Relaxed surfaces of HfZr3O8 (P-42m)

Miller indices refer to the conventional cell with roughly a = 5.1 Å, c = 5.2 Å. A slab's termination, or an adsorbate's site, needn't be the most stable one. Unless it was free, the lattice is the bulk crystal's, which may come from another functional.

A (001) slab with F added as an adsorbate (FHf2O16Zr6, net moment 1 μB), relaxed in r2SCAN with the first 16 atoms held:
25
Lattice="5.0845 0 0 0 5.0845 0 0 0 24.8865" pbc="T T F"
O 1.272 1.272 6.305
O 3.813 3.813 6.305
Zr 2.542 0 7.246
Zr 0 2.542 7.246
O 3.81 1.275 8.186
O 1.275 3.81 8.186
O 1.263 1.263 8.919
O 3.821 3.821 8.919
Hf 0 0 9.891
Zr 2.542 2.542 9.891
O 3.824 1.261 10.915
O 1.261 3.824 10.915
O 1.279 1.279 11.472
O 3.806 3.806 11.472
Zr 2.542 0 12.502
Zr 0 2.542 12.502
O 3.848 1.23 13.525
O 1.206 3.883 13.494
O 3.782 3.779 13.956
O 1.28 1.308 14.278
Hf 4.928 5.053 15.075
Zr 2.769 2.478 15.161
O 1.382 3.897 15.819
O 3.874 1.234 16.13
F 3.952 3.784 16.445

A (001) slab with F added as an adsorbate (FHf2O16Zr6, net moment 1 μB), relaxed in r2SCAN with the first 16 atoms held:
25
Lattice="5.0845 0 0 0 5.0845 0 0 0 24.8865" pbc="T T F"
O 3.832 1.253 6.303
O 1.253 3.832 6.303
Zr 2.542 2.542 7.193
Hf 0 0 7.278
O 1.287 1.287 8.165
O 3.797 3.797 8.165
O 3.852 1.233 8.909
O 1.233 3.852 8.909
Zr 2.542 0 9.884
Zr 0 2.542 9.884
O 1.279 1.279 10.915
O 3.806 3.806 10.915
O 3.824 1.261 11.472
O 1.261 3.824 11.472
Hf 0 0 12.495
Zr 2.542 2.542 12.495
O 1.4 1.084 13.475
O 3.944 3.746 13.514
O 3.918 1.212 13.949
O 1.476 3.575 14.293
Zr 4.983 2.497 15.134
Zr 2.821 5.007 15.107
O 1.177 0.992 15.809
O 4.003 3.838 16.132
F 3.708 1.317 16.441

A (001) slab with F added as an adsorbate (FHf2O16Zr6, net moment 1 μB), relaxed in r2SCAN with the first 16 atoms held:
25
Lattice="5.0845 0 0 0 5.0845 0 0 0 24.8865" pbc="T T F"
O 3.832 1.253 6.303
O 1.253 3.832 6.303
Zr 2.542 2.542 7.193
Hf 0 0 7.278
O 1.287 1.287 8.165
O 3.797 3.797 8.165
O 3.852 1.233 8.909
O 1.233 3.852 8.909
Zr 2.542 0 9.884
Zr 0 2.542 9.884
O 1.279 1.279 10.915
O 3.806 3.806 10.915
O 3.824 1.261 11.472
O 1.261 3.824 11.472
Hf 0 0 12.495
Zr 2.542 2.542 12.495
O 1.474 1.057 13.422
O 3.839 3.8 13.529
O 1.29 3.65 14.002
O 3.999 1.19 14.377
Zr 2.463 4.993 15.077
Zr 4.981 2.772 15.216
O 1.514 1.58 16.128
O 3.514 3.67 16.117
F 0.907 4.377 16.356
